Relaxed point defects in Ba4HfN4 (P-1)

Each is one defect in a periodic cell, named by the atoms that it adds and removes. Nearby atoms may have rearranged, and its site needn't be the most stable one. Unless it was free, the lattice is the bulk crystal's, which may come from another functional.

One N vacancy (Ba24Hf6N23, charge +3), relaxed in r2SCAN:
53
Lattice="-1.5794 6.6244 8.5406 -9.1518 -6.9457 0.049 0.5249 -5.5916 10.319" pbc="T T T"
Ba -2.428 -1.764 0.291
N -4.998 -2.996 3.519
N -0.381 -0.057 3.523
Ba -6.933 -5.301 3.698
Ba -2.452 -1.688 4.159
Ba -1.516 1.964 4.976
Ba -3.853 -4.465 5.598
Ba -6.194 -1.485 5.553
N -3.596 0.291 5.639
N -8.241 -3.757 5.839
Ba -8.574 -7.848 6.102
N -5.932 -6.168 6.283
N -1.43 -3.191 6.293
Hf -4.657 1.787 6.589
N -3.213 3.205 7.07
Hf -6.966 -4.629 7.227
Ba -10.028 -1.862 7.297
Hf -0.212 -4.055 7.732
N -5.502 -3.218 7.654
Ba -3.247 -1.29 7.859
N -7.885 -9.582 8.242
N -5.558 0.798 8.168
Ba -5.722 -7.739 8.369
Ba -1.365 1.944 8.762
N -7.743 -5.659 8.859
N -1.169 -5.083 9.291
Ba -3.841 -4.457 9.405
Ba -6.383 -1.421 9.481
N -9.082 -0.834 9.595
Ba -8.795 -7.853 10.122
N -2.309 -0.218 10.164
Ba -4.501 1.722 10.423
N -2.306 3.718 10.502
Ba -7.092 -4.422 11.11
Hf -10.031 -1.838 11.136
N -4.59 -2.762 11.2
Ba -0.169 -4.076 11.611
Hf -3.182 -1.308 11.714
N -6.984 -9.108 11.924
Hf -5.544 -7.799 12.349
N -8.84 -2.754 12.579
N -4.275 0.152 12.672
Ba -1.728 1.94 12.751
N -6.484 -6.204 13.103
N -1.919 -2.13 13.144
Ba -6.334 -1.472 13.306
Ba -4.04 -4.371 13.474
Ba -8.688 -7.853 13.933
Ba -7.823 -4.217 14.726
Ba -3.257 -0.609 15.245
N -9.881 -5.856 15.357
N -5.38 -2.951 15.466
Ba -7.715 -4.233 18.585

One N vacancy (Ba24Hf6N23, charge +1), relaxed in r2SCAN:
53
Lattice="-1.5794 6.6244 8.5406 -9.1518 -6.9457 0.049 0.5249 -5.5916 10.319" pbc="T T T"
Ba -2.374 -1.696 0.271
N -0.375 -0.067 3.514
N -5.036 -2.993 3.609
Ba -6.923 -5.287 3.705
Ba -2.463 -1.702 4.13
Ba -1.514 1.946 4.968
Ba -3.847 -4.453 5.621
Ba -6.211 -1.482 5.583
N -3.581 0.283 5.616
N -8.259 -3.749 5.841
Ba -8.563 -7.861 6.11
N -5.934 -6.13 6.255
N -1.392 -3.146 6.262
Hf -4.645 1.77 6.571
N -3.203 3.183 7.043
Hf -6.979 -4.632 7.222
Ba -10.031 -1.857 7.281
Hf -0.196 -4.04 7.714
N -5.53 -3.221 7.696
Ba -3.257 -1.301 7.86
N -5.532 0.752 8.146
N -7.883 -9.587 8.253
Ba -5.679 -7.773 8.355
N -7.817 -5.647 8.83
Ba -1.385 1.927 8.765
N -1.137 -5.027 9.284
Ba -3.813 -4.459 9.446
Ba -6.398 -1.436 9.491
N -9.107 -0.833 9.581
Ba -8.766 -7.851 10.11
N -2.296 -0.245 10.155
Ba -4.53 1.76 10.395
N -2.279 3.677 10.552
Ba -7.054 -4.495 11.081
Hf -10.018 -1.856 11.141
N -4.622 -2.722 11.216
Ba -0.13 -4.069 11.597
Hf -3.199 -1.291 11.713
N -6.989 -9.121 11.91
Hf -5.579 -7.767 12.424
N -8.785 -2.735 12.57
N -4.275 0.192 12.658
Ba -1.71 1.937 12.736
N -6.602 -6.215 13.201
N -1.978 -2.146 13.165
Ba -6.338 -1.464 13.308
Ba -4.032 -4.39 13.434
Ba -8.708 -7.873 13.94
Ba -7.804 -4.215 14.707
Ba -3.276 -0.635 15.235
N -9.872 -5.86 15.353
N -5.37 -2.942 15.465
Ba -7.689 -4.215 18.582

One N vacancy (Ba24Hf6N23, charge +2, atomic moments summing to 0.4 μB), relaxed in r2SCAN:
53
Lattice="-1.5794 6.6244 8.5406 -9.1518 -6.9457 0.049 0.5249 -5.5916 10.319" pbc="T T T"
Ba -2.399 -1.729 0.291
N -0.385 -0.059 3.511
N -5.01 -2.978 3.552
Ba -6.93 -5.296 3.703
Ba -2.459 -1.7 4.148
Ba -1.51 1.954 4.976
Ba -3.848 -4.458 5.599
Ba -6.208 -1.481 5.571
N -3.583 0.294 5.635
N -8.244 -3.752 5.847
Ba -8.575 -7.859 6.1
N -5.929 -6.155 6.276
N -1.406 -3.163 6.274
Hf -4.649 1.784 6.587
N -3.209 3.201 7.073
Hf -6.963 -4.633 7.231
Ba -10.029 -1.864 7.284
Hf -0.201 -4.046 7.72
N -5.501 -3.22 7.666
Ba -3.248 -1.3 7.853
N -7.88 -9.58 8.238
N -5.556 0.788 8.158
Ba -5.7 -7.771 8.359
Ba -1.372 1.932 8.763
N -7.764 -5.641 8.864
N -1.157 -5.051 9.285
Ba -3.837 -4.46 9.421
Ba -6.384 -1.429 9.479
N -9.093 -0.845 9.583
Ba -8.776 -7.848 10.11
N -2.303 -0.241 10.159
Ba -4.5 1.727 10.408
N -2.292 3.693 10.525
Ba -7.092 -4.434 11.11
Hf -10.03 -1.848 11.136
N -4.608 -2.752 11.207
Ba -0.154 -4.069 11.598
Hf -3.19 -1.308 11.715
N -6.98 -9.117 11.91
Hf -5.568 -7.774 12.383
N -8.819 -2.748 12.572
N -4.28 0.162 12.664
Ba -1.725 1.937 12.741
N -6.557 -6.209 13.151
N -1.955 -2.147 13.163
Ba -6.343 -1.464 13.309
Ba -4.036 -4.371 13.467
Ba -8.705 -7.866 13.935
Ba -7.811 -4.214 14.718
Ba -3.266 -0.62 15.238
N -9.869 -5.856 15.353
N -5.367 -2.935 15.469
Ba -7.712 -4.242 18.58

One Ba vacancy (Ba23Hf6N24, charge -2), relaxed in r2SCAN:
53
Lattice="-1.5794 6.6244 8.5406 -9.1518 -6.9457 0.049 0.5249 -5.5916 10.319" pbc="T T T"
N -0.522 -0.068 3.428
N -4.772 -3.07 3.465
Ba -6.966 -5.363 3.642
Ba -2.463 -1.721 4.333
Ba -1.588 1.919 4.97
N -3.812 0.342 5.427
Ba -3.872 -4.487 5.664
N -8.338 -3.797 5.728
Ba -6.03 -1.392 5.651
N -6.007 -6.123 6.146
Ba -8.596 -7.857 6.186
N -1.263 -3.379 6.227
Hf -4.746 1.825 6.513
N -3.266 3.192 7.027
Hf -7.079 -4.647 7.128
Ba -10.013 -2.006 7.388
Hf -0.059 -4.093 7.748
N -5.689 -3.244 7.716
N -5.78 0.951 8.081
N -7.885 -9.509 8.249
Ba -5.547 -7.709 8.367
N -8.001 -5.647 8.685
Ba -3.114 -2.854 8.818
Ba -1.603 1.706 8.768
N -1.152 -4.882 9.321
Ba -6.322 -1.369 9.431
N -9.081 -0.842 9.656
Ba -8.678 -7.787 10.134
N -2.213 -0.557 10.151
Ba -4.669 1.906 10.409
Ba -2.06 -7.11 10.566
N -2.302 3.595 10.58
Ba -6.387 -4.747 10.693
N -4.698 -6.872 10.764
Hf -10.091 -1.871 11.159
N -4.59 -2.618 11.258
Ba -0.183 -3.983 11.639
Hf -3.195 -1.224 11.821
N -7.048 -9.131 11.988
Hf -5.538 -7.767 12.407
N -4.298 0.309 12.65
N -8.958 -2.627 12.725
Ba -1.605 1.972 12.749
Ba -6.401 -1.478 13.196
N -6.474 -6.174 13.32
Ba -3.997 -4.485 13.257
N -2.011 -2.08 13.317
Ba -8.65 -7.851 13.992
Ba -7.71 -4.207 14.652
Ba -3.317 -0.625 15.285
N -5.397 -2.755 15.423
N -9.623 -5.916 15.579
Ba -7.814 -4.201 18.585

One Hf vacancy (Ba24Hf5N24, charge -4), loosely relaxed in r2SCAN:
53
Lattice="-1.5794 6.6244 8.5406 -9.1518 -6.9457 0.049 0.5249 -5.5916 10.319" pbc="T T T"
Ba -6.799 -5.224 3.564
N -0.284 -0.071 3.627
N -4.53 -3.426 3.86
Ba -2.372 -1.761 4.242
Ba -1.47 2.01 4.884
Ba -6.034 -1.719 5.194
N -3.684 0.351 5.513
N -8.256 -3.666 5.688
Ba -3.771 -4.706 5.842
Ba -8.493 -7.78 6.182
N -6.11 -6.123 6.204
N -1.377 -3.191 6.298
Hf -4.648 1.862 6.529
N -3.101 3.161 6.994
Hf -7.086 -4.583 7.142
Ba -10.037 -1.845 7.265
N -5.647 -3.17 7.667
Hf -0.178 -4.074 7.754
Ba -3.46 -1.131 7.769
N -5.511 0.906 8.173
N -7.965 -9.597 8.411
Ba -5.582 -7.63 8.419
N -8.081 -5.611 8.66
Ba -1.514 1.946 8.874
N -1.055 -5.227 9.222
Ba -3.58 -4.138 9.328
Ba -6.442 -1.45 9.469
N -9.036 -0.944 9.592
Ba -8.863 -7.92 10.139
N -2.385 -0.4 10.065
N -4.444 -6.258 10.188
Ba -2.087 -7.307 10.554
Ba -4.595 1.833 10.619
N -2.312 3.679 10.746
Ba -6.678 -4.896 10.945
Hf -9.998 -1.857 11.214
N -4.705 -2.712 11.365
Ba -0.401 -4.135 11.735
Hf -3.214 -1.32 11.744
N -7.621 -9.535 11.971
N -8.85 -2.683 12.699
N -4.235 0.146 12.71
Ba -1.506 1.984 12.82
N -1.897 -2.07 13.141
Ba -4.186 -4.688 13.29
Ba -6.358 -1.54 13.263
N -6.634 -5.744 13.448
Ba -8.42 -7.755 13.779
Ba -7.743 -4.071 14.904
Ba -3.158 -0.664 15.222
N -9.818 -5.818 15.378
N -5.313 -2.681 15.519
Ba -7.845 -4.134 18.723

One Hf vacancy (Ba24Hf5N24, charge -3, atomic moments summing to 0.7 μB), loosely relaxed in r2SCAN:
53
Lattice="-1.5794 6.6244 8.5406 -9.1518 -6.9457 0.049 0.5249 -5.5916 10.319" pbc="T T T"
Ba -6.804 -5.208 3.566
N -0.273 -0.077 3.629
N -4.569 -3.389 3.905
Ba -2.372 -1.765 4.249
Ba -1.469 1.986 4.92
Ba -6.041 -1.744 5.263
N -3.682 0.35 5.503
N -8.26 -3.665 5.685
Ba -3.768 -4.71 5.862
Ba -8.488 -7.782 6.168
N -6.112 -6.13 6.194
N -1.383 -3.189 6.327
Hf -4.658 1.856 6.522
N -3.128 3.17 6.994
Hf -7.096 -4.598 7.133
Ba -10.039 -1.839 7.295
Hf -0.148 -4.086 7.737
N -5.664 -3.186 7.685
Ba -3.448 -1.121 7.771
N -5.503 0.9 8.173
N -7.852 -9.633 8.309
Ba -5.57 -7.601 8.438
N -8.074 -5.623 8.66
Ba -1.521 1.95 8.867
N -1.016 -5.204 9.235
Ba -3.549 -4.108 9.334
Ba -6.415 -1.419 9.473
N -9.013 -0.93 9.626
Ba -8.871 -7.961 10.062
N -2.379 -0.384 10.073
N -4.478 -6.188 10.282
Ba -2.087 -7.303 10.57
Ba -4.614 1.843 10.612
N -2.314 3.687 10.724
Ba -6.699 -4.797 10.853
Hf -9.99 -1.87 11.224
N -4.685 -2.702 11.364
Ba -0.379 -4.172 11.74
Hf -3.213 -1.302 11.75
N -7.644 -9.504 11.935
N -8.86 -2.726 12.722
N -4.251 0.16 12.698
Ba -1.566 1.967 12.805
N -1.924 -2.084 13.168
Ba -4.095 -4.613 13.263
Ba -6.366 -1.535 13.278
N -6.633 -5.757 13.422
Ba -8.499 -7.835 13.768
Ba -7.753 -4.147 14.892
Ba -3.161 -0.67 15.227
N -9.835 -5.851 15.346
N -5.352 -2.704 15.525
Ba -7.805 -4.137 18.722

One interstitial N atom (Ba24Hf6N25, charge +1, atomic moments summing to 1.3 μB), loosely relaxed in r2SCAN:
55
Lattice="-1.5794 6.6244 8.5406 -9.1518 -6.9457 0.049 0.5249 -5.5916 10.319" pbc="T T T"
Ba -2.473 -1.683 0.348
N -4.797 -2.93 3.392
N -0.206 -0.069 3.536
Ba -6.89 -5.263 3.613
Ba -2.367 -1.691 4.131
Ba -1.449 1.908 4.965
Ba -6.144 -1.448 5.511
N -3.571 0.318 5.532
Ba -3.876 -4.385 5.55
N -8.191 -3.715 5.668
Ba -8.474 -7.866 6.126
N -5.937 -6.087 6.192
N -1.386 -3.204 6.225
Hf -4.618 1.797 6.529
N -3.184 3.222 7.013
Hf -7.008 -4.612 7.139
Ba -10.041 -1.904 7.2
Hf -0.188 -4.092 7.672
N -5.574 -3.211 7.667
Ba -3.328 -1.249 7.815
N -5.463 0.735 8.099
N -7.92 -9.642 8.285
Ba -5.675 -7.637 8.479
N -7.937 -5.673 8.683
Ba -1.45 1.937 8.805
N -1.129 -5.185 9.169
Ba -3.747 -4.38 9.43
Ba -6.435 -1.45 9.468
N -9.094 -0.875 9.522
Ba -8.816 -7.918 10.052
N -2.388 -0.28 10.143
Ba -4.6 1.834 10.397
N -2.273 3.678 10.618
N -4.631 -6.602 10.732
Ba -6.945 -4.623 10.985
Hf -9.944 -1.899 11.135
N -4.682 -2.639 11.253
Ba 0.114 -4.247 11.406
N -6.924 -9.081 11.744
Hf -3.296 -1.233 11.689
Hf -5.516 -7.666 12.29
N -8.699 -2.804 12.526
N -4.347 0.253 12.589
N -1.664 -2.665 12.676
Ba -1.709 1.919 12.726
N -6.587 -6.204 13.287
Ba -6.359 -1.464 13.341
Ba -4.126 -4.508 13.354
N -2.209 -1.89 13.546
Ba -8.638 -7.864 13.862
Ba -7.788 -4.21 14.698
N -9.848 -5.886 15.296
N -5.396 -2.928 15.494
Ba -3.457 -0.52 15.451
Ba -7.6 -4.197 18.469

One interstitial N atom (Ba24Hf6N25, charge +3), loosely relaxed in r2SCAN:
55
Lattice="-1.5794 6.6244 8.5406 -9.1518 -6.9457 0.049 0.5249 -5.5916 10.319" pbc="T T T"
N -4.833 -2.942 3.421
N -0.346 0.02 3.499
Ba -6.893 -5.248 3.666
Ba -2.429 -1.657 4.19
Ba -1.472 2.057 4.967
Ba -3.923 -4.441 5.549
Ba -6.165 -1.546 5.734
N -8.275 -3.689 5.801
N -3.149 0.232 5.93
Ba -8.649 -7.72 6.137
N -6.015 -6.141 6.275
N -1.501 -3.23 6.293
Hf -4.629 1.511 6.35
N -3.587 3.222 6.724
Hf -7.079 -4.621 7.223
Ba -10.073 -1.76 7.368
Hf -0.298 -4.023 7.776
N -5.691 -3.225 7.786
Ba -3.231 -1.366 7.968
N -5.512 0.679 7.991
N -8.013 -9.58 8.383
Ba -5.898 -7.501 8.64
Ba -1.488 1.964 8.669
N -7.936 -5.667 8.819
N -1.152 -5.082 9.34
Ba -3.83 -4.491 9.291
Ba -6.408 -1.391 9.532
N -9.093 -0.668 9.595
Ba -8.934 -7.822 10.181
N -2.397 -0.04 10.175
Ba -4.596 1.805 10.343
Ba -2.063 -7.356 10.527
N -2.25 3.763 10.477
N -4.682 -6.546 10.873
Ba -6.905 -4.479 11.07
Hf -9.994 -1.778 11.124
N -4.523 -2.703 11.19
Ba 0.017 -4.058 11.524
Hf -3.235 -1.159 11.698
N -6.984 -8.874 11.882
Hf -5.527 -7.579 12.414
N -8.729 -2.661 12.546
N -4.436 0.217 12.643
Ba -1.776 2.015 12.632
Ba -3.33 -4.387 12.854
N -1.931 -1.953 13.1
Ba -6.275 -1.57 13.403
N -6.581 -5.999 13.65
N -5.662 -5.035 13.746
Ba -8.68 -7.797 13.968
N -5.417 -4.41 14.897
Ba -8.125 -4.013 14.887
Ba -3.146 -0.419 15.161
N -9.934 -5.825 15.384
Ba -7.629 -4.078 18.632

One interstitial N atom (Ba24Hf6N25, charge -1), loosely relaxed in r2SCAN:
55
Lattice="-1.5794 6.6244 8.5406 -9.1518 -6.9457 0.049 0.5249 -5.5916 10.319" pbc="T T T"
Ba -2.543 -1.775 0.23
N -4.836 -2.97 3.461
N -0.258 -0.055 3.527
Ba -6.961 -5.256 3.619
Ba -2.369 -1.749 4.134
Ba -1.536 1.954 4.866
Ba -6.097 -1.408 5.503
Ba -3.886 -4.476 5.552
N -3.495 0.219 5.611
N -8.35 -3.642 5.795
Ba -8.461 -7.829 6.117
N -6.116 -6.038 6.129
N -1.449 -3.222 6.268
Hf -4.596 1.759 6.498
N -3.147 3.111 6.975
Hf -7.059 -4.54 7.152
Ba -10.081 -1.823 7.286
N -5.542 -3.185 7.566
Hf -0.215 -4.059 7.712
Ba -3.245 -1.322 7.81
N -5.476 0.726 8.064
N -7.997 -9.564 8.337
Ba -5.772 -7.498 8.549
Ba -1.387 1.951 8.74
N -7.887 -5.513 8.804
N -1.115 -5.144 9.251
Ba -3.789 -4.464 9.345
Ba -6.392 -1.468 9.419
N -9.051 -0.805 9.582
N -2.343 -0.232 10.098
Ba -8.816 -7.821 10.155
Ba -4.479 1.706 10.383
N -2.259 3.704 10.56
N -4.606 -6.576 10.844
Ba -6.899 -4.557 11.114
N -4.61 -2.707 11.13
Hf -9.958 -1.858 11.136
Ba -0.064 -4.085 11.521
Hf -3.164 -1.319 11.66
N -6.952 -9.066 11.785
Hf -5.529 -7.667 12.345
N -8.754 -2.757 12.598
N -4.198 0.167 12.679
Ba -1.67 1.923 12.749
N -1.777 -2.228 12.899
Ba -3.922 -4.544 13.214
N -6.605 -6.214 13.311
Ba -6.301 -1.447 13.336
Ba -8.67 -7.823 13.94
Ba -7.714 -4.144 14.784
N -5.001 -3.139 14.975
Ba -3.292 -0.697 15.221
N -9.835 -5.81 15.327
N -5.694 -2.399 15.909
Ba -7.637 -4.116 18.518

One interstitial N atom (Ba24Hf6N25, charge -3), loosely relaxed in r2SCAN:
55
Lattice="-1.5794 6.6244 8.5406 -9.1518 -6.9457 0.049 0.5249 -5.5916 10.319" pbc="T T T"
N -4.83 -3.008 3.387
Ba -6.951 -5.279 3.661
N -9.038 -7.061 3.795
Ba -2.441 -1.53 3.919
Ba -1.672 1.842 4.715
Ba -6.129 -1.443 5.48
Ba -3.827 -4.353 5.58
N -3.751 0.233 5.616
N -8.268 -3.739 5.735
Ba -8.586 -7.798 6.226
N -5.955 -6.062 6.165
N -1.372 -3.177 6.329
Hf -4.651 1.813 6.578
N -3.078 3.108 6.909
Hf -7.022 -4.605 7.147
Ba -10.128 -1.901 7.278
Hf -0.148 -4.078 7.722
N -5.564 -3.213 7.674
Ba -3.294 -1.292 7.833
N -5.545 0.862 8.201
N -7.917 -9.604 8.373
Ba -5.716 -7.717 8.394
N -7.964 -5.668 8.667
Ba -1.445 1.967 8.783
N -1.091 -5.24 9.134
Ba -6.384 -1.428 9.453
Ba -3.678 -4.453 9.56
N -9.034 -0.956 9.563
N -2.304 -0.259 10.102
Ba -8.78 -7.878 10.176
Ba -4.578 1.854 10.452
N -4.894 -6.718 10.621
Ba -2.17 -7.267 10.664
N -2.243 3.675 10.657
Ba -6.905 -4.656 10.929
N -4.649 -2.581 11.174
Hf -9.866 -1.938 11.195
Ba -0.247 -4.262 11.574
Hf -3.234 -1.182 11.712
N -7.016 -9.095 11.905
Hf -5.583 -7.694 12.316
N -2.223 -5.379 12.431
N -8.597 -2.99 12.478
N -4.35 0.292 12.622
Ba -1.698 1.945 12.784
N -2.006 -1.844 13.223
N -6.619 -6.222 13.304
Ba -4.252 -4.385 13.256
Ba -6.347 -1.435 13.328
Ba -8.699 -7.881 13.95
Ba -7.736 -4.205 14.712
N -9.753 -5.82 15.346
Ba -3.322 -0.621 15.29
N -5.39 -2.717 15.634
Ba -7.752 -4.206 18.63

One interstitial N atom (Ba24Hf6N25, charge +2, atomic moments summing to 0.6 μB), loosely relaxed in r2SCAN:
55
Lattice="-1.5794 6.6244 8.5406 -9.1518 -6.9457 0.049 0.5249 -5.5916 10.319" pbc="T T T"
N -4.813 -2.964 3.407
N -0.352 0.032 3.489
Ba -6.882 -5.266 3.672
Ba -2.406 -1.672 4.202
Ba -1.497 2.064 4.957
Ba -3.929 -4.437 5.551
Ba -6.13 -1.509 5.683
N -8.283 -3.687 5.802
N -3.157 0.218 5.933
Ba -8.61 -7.708 6.126
N -6.009 -6.156 6.279
N -1.48 -3.255 6.281
Hf -4.635 1.51 6.374
N -3.569 3.227 6.741
Hf -7.068 -4.618 7.21
Ba -10.086 -1.77 7.353
Hf -0.283 -4.036 7.779
N -5.679 -3.224 7.776
Ba -3.241 -1.368 7.985
N -5.498 0.669 8.024
N -8.004 -9.568 8.353
Ba -5.897 -7.496 8.652
Ba -1.497 1.959 8.652
N -7.94 -5.657 8.8
Ba -3.842 -4.478 9.315
N -1.166 -5.047 9.356
Ba -6.42 -1.401 9.541
N -9.115 -0.659 9.572
Ba -8.92 -7.808 10.166
N -2.372 -0.049 10.19
Ba -4.602 1.794 10.356
Ba -2.054 -7.351 10.528
N -2.247 3.756 10.486
N -4.671 -6.535 10.888
Ba -6.917 -4.482 11.105
Hf -10.001 -1.761 11.111
N -4.527 -2.701 11.189
Ba 0.012 -4.03 11.528
Hf -3.236 -1.166 11.7
N -6.958 -8.888 11.869
Hf -5.518 -7.574 12.43
N -8.695 -2.596 12.508
Ba -1.784 1.995 12.633
N -4.424 0.218 12.65
Ba -3.38 -4.415 12.904
N -1.944 -1.961 13.111
Ba -6.236 -1.627 13.436
N -6.605 -6.023 13.619
N -5.737 -4.94 13.732
Ba -8.68 -7.784 13.96
Ba -8.131 -4.051 14.784
N -5.426 -4.401 14.981
Ba -3.165 -0.423 15.175
N -9.952 -5.856 15.403
Ba -7.633 -4.088 18.586

One interstitial N atom (Ba24Hf6N25, charge -2, atomic moments summing to 0.7 μB), relaxed in r2SCAN:
55
Lattice="-1.5794 6.6244 8.5406 -9.1518 -6.9457 0.049 0.5249 -5.5916 10.319" pbc="T T T"
N -4.876 -2.967 3.446
N -9.15 -7.058 3.748
Ba -6.944 -5.265 3.656
Ba -2.446 -1.654 4.041
Ba -1.671 1.842 4.698
Ba -6.163 -1.443 5.5
Ba -3.853 -4.385 5.591
N -3.702 0.235 5.644
N -8.27 -3.772 5.733
Ba -8.566 -7.788 6.213
N -5.956 -6.094 6.18
N -1.379 -3.203 6.297
Hf -4.663 1.795 6.577
N -3.152 3.148 6.959
Hf -7.023 -4.625 7.153
Ba -10.13 -1.911 7.237
Hf -0.158 -4.072 7.711
N -5.585 -3.22 7.688
Ba -3.323 -1.282 7.857
N -5.545 0.806 8.186
N -7.923 -9.59 8.341
Ba -5.681 -7.702 8.436
N -7.946 -5.687 8.685
Ba -1.452 1.965 8.758
N -1.089 -5.175 9.182
Ba -3.713 -4.435 9.497
Ba -6.428 -1.444 9.487
N -9.109 -0.902 9.535
Ba -8.792 -7.861 10.147
N -2.321 -0.228 10.113
Ba -4.592 1.851 10.427
N -2.265 3.658 10.648
Ba -2.082 -7.245 10.673
N -4.777 -6.694 10.675
Ba -6.901 -4.647 10.953
N -4.633 -2.622 11.185
Hf -9.912 -1.929 11.163
Ba -0.107 -4.202 11.502
Hf -3.245 -1.182 11.711
N -6.99 -9.1 11.85
Hf -5.576 -7.688 12.318
N -8.597 -2.912 12.436
N -2.051 -5.329 12.611
N -4.381 0.292 12.598
Ba -1.696 1.9 12.748
N -2.021 -1.789 13.246
N -6.628 -6.205 13.276
Ba -4.182 -4.402 13.311
Ba -6.347 -1.456 13.317
Ba -8.696 -7.885 13.946
Ba -7.772 -4.194 14.677
Ba -3.323 -0.614 15.285
N -9.77 -5.839 15.353
N -5.423 -2.834 15.569
Ba -7.713 -4.21 18.567

One interstitial Ba atom (Ba25Hf6N24, charge +2), loosely relaxed in r2SCAN:
55
Lattice="-1.5794 6.6244 8.5406 -9.1518 -6.9457 0.049 0.5249 -5.5916 10.319" pbc="T T T"
Ba -2.355 -1.826 0.186
N -0.406 -0.006 3.292
N -4.995 -2.93 3.68
Ba -6.78 -5.161 3.768
Ba -2.488 -1.718 4.146
Ba -1.502 1.908 4.911
N -3.734 0.316 5.387
Ba -3.847 -4.419 5.663
Ba -6.21 -1.513 5.655
N -8.234 -3.821 5.761
Ba -8.629 -7.874 6.187
N -5.909 -6.092 6.349
N -1.445 -3.17 6.367
Hf -4.566 1.76 6.607
N -3.061 3.15 6.898
Hf -7.051 -4.637 7.252
Ba -9.882 -2.034 7.26
N -5.709 -3.15 7.747
Hf -0.275 -4.062 7.833
Ba -3.29 -1.285 7.974
N -5.227 0.71 8.242
N -7.946 -9.628 8.273
Ba -5.716 -7.637 8.679
Ba -1.429 1.864 8.833
N -7.905 -5.683 8.851
Ba -3.953 -4.546 9.256
N -1.193 -4.852 9.539
Ba -6.341 -1.424 9.649
N -8.974 -0.999 9.589
Ba -8.825 -7.948 10.181
N -2.361 -0.214 10.25
Ba -4.549 1.789 10.53
N -2.275 3.616 10.634
N -4.347 -6.53 11.037
Ba -7.036 -4.561 11.066
N -4.495 -2.839 11.232
Hf -10.012 -1.894 11.168
Ba -8.358 -11.133 11.381
N -6.591 -9.112 11.545
Hf -3.269 -1.255 11.778
Ba -2.227 -4.477 12.002
Hf -5.462 -7.638 12.39
N -8.867 -2.685 12.72
N -4.427 0.161 12.727
Ba -1.712 1.917 12.77
N -6.786 -6.244 13.207
N -1.957 -2.053 13.172
Ba -6.444 -1.432 13.562
Ba -4.823 -4.451 13.72
Ba -8.694 -7.885 13.946
Ba -8.043 -4.221 14.793
Ba -3.213 -0.608 15.242
N -9.992 -5.955 15.491
N -5.695 -3.061 15.934
Ba -7.252 -4.198 18.267

One interstitial Hf atom (Ba24Hf7N24, charge +4), loosely relaxed in r2SCAN:
55
Lattice="-1.5794 6.6244 8.5406 -9.1518 -6.9457 0.049 0.5249 -5.5916 10.319" pbc="T T T"
Ba -2.379 -1.639 0.5
N -0.538 0.045 3.448
N -4.915 -2.705 3.506
Ba -7.012 -5.215 3.708
Ba -2.405 -1.726 4.354
Ba -1.476 1.963 5.043
Ba -4.048 -4.49 5.406
Ba -6.226 -1.435 5.642
N -3.457 0.295 5.769
N -8.258 -3.818 6.009
Ba -8.395 -7.725 6.093
N -5.944 -6.15 6.42
N -1.729 -3.478 6.599
Hf -4.639 1.727 6.663
N -3.291 3.184 7.246
Hf -6.842 -4.543 7.358
N -5.39 -3.128 7.362
Ba -10.058 -1.8 7.361
Hf -0.069 -4.065 7.689
Ba -3.256 -1.282 7.894
N -7.778 -9.531 8.109
N -5.583 0.651 8.179
Ba -8.217 1.352 8.322
Ba -5.351 -7.857 8.407
Ba -1.478 1.934 8.671
Ba -3.309 -4.485 8.841
N -0.781 -5.137 9.289
N -7.172 -4.98 9.44
Ba -6.47 -1.708 9.55
N -9.095 -0.748 9.642
Ba -8.549 -7.793 9.944
N -2.095 -0.348 10.249
Ba -4.588 1.687 10.341
N -2.075 3.591 10.604
N -4.53 -6.642 10.674
Hf -5.642 -4.95 10.856
N -4.454 -3.151 11.073
Hf -10.069 -1.699 11.178
Ba -8.781 -4.693 11.502
Ba -0.154 -3.948 11.566
Hf -3.149 -1.467 11.655
N -7.001 -8.969 11.872
Hf -5.529 -7.6 12.286
N -4.39 -0.034 12.427
N -6.401 -5.7 12.622
N -8.794 -2.392 12.669
Ba -2.363 1.709 12.985
N -2.009 -2.074 13.267
Ba -6.292 -1.574 13.284
Ba -3.806 -4.486 13.563
Ba -8.768 -7.883 13.897
Ba -7.702 -4.193 14.742
N -9.828 -5.808 15.109
Ba -3.323 -0.804 15.316
N -5.251 -3.007 15.482

N in place of one Ba atom (Ba23Hf6N25, charge +1), loosely relaxed in r2SCAN:
54
Lattice="-1.5794 6.6244 8.5406 -9.1518 -6.9457 0.049 0.5249 -5.5916 10.319" pbc="T T T"
Ba -2.534 -1.721 0.419
N -4.876 -2.795 3.227
Ba -6.552 -4.993 3.506
N -0.604 -0.164 3.48
Ba -2.551 -1.933 4.307
Ba -1.491 1.888 4.94
N -8.024 -3.828 5.447
Ba -6.066 -1.46 5.365
N -3.679 0.295 5.576
Ba -8.728 -7.914 6.193
N -4.142 -5.865 6.45
N -5.209 -5.394 6.508
N -1.376 -3.066 6.492
Hf -4.659 1.828 6.566
Hf -7.057 -4.416 7.115
N -3.172 3.185 7.077
Ba -10.167 -1.809 7.377
Hf -0.164 -4.057 7.825
N -5.845 -3.004 7.842
Ba -3.389 -1.297 7.799
N -5.537 0.896 8.19
N -7.863 -9.609 8.323
N -7.864 -5.776 8.393
Ba -5.64 -7.755 8.453
Ba -1.49 1.867 8.814
Ba -3.699 -4.399 9.254
N -1.034 -5.137 9.394
Ba -6.436 -1.267 9.616
N -9.144 -0.837 9.673
Ba -8.804 -7.878 10.065
N -2.333 -0.424 10.061
Ba -4.588 1.819 10.514
N -4.707 -6.558 10.559
N -2.214 3.547 10.66
Ba -6.912 -4.572 10.877
Hf -10.064 -1.862 11.247
N -4.697 -2.776 11.302
Ba -0.06 -4.089 11.672
Hf -3.199 -1.369 11.694
N -6.947 -9.094 11.786
Hf -5.592 -7.571 12.16
N -4.281 0.145 12.543
N -8.816 -2.509 12.793
Ba -1.948 1.916 12.911
N -6.643 -6.096 13.139
N -1.948 -2.193 13.126
Ba -6.232 -1.562 13.247
Ba -3.91 -4.556 13.272
Ba -8.707 -7.81 13.861
Ba -7.816 -4.184 14.692
Ba -3.3 -0.622 15.252
N -9.892 -5.866 15.379
N -5.413 -2.806 15.528
Ba -7.715 -4.274 18.517
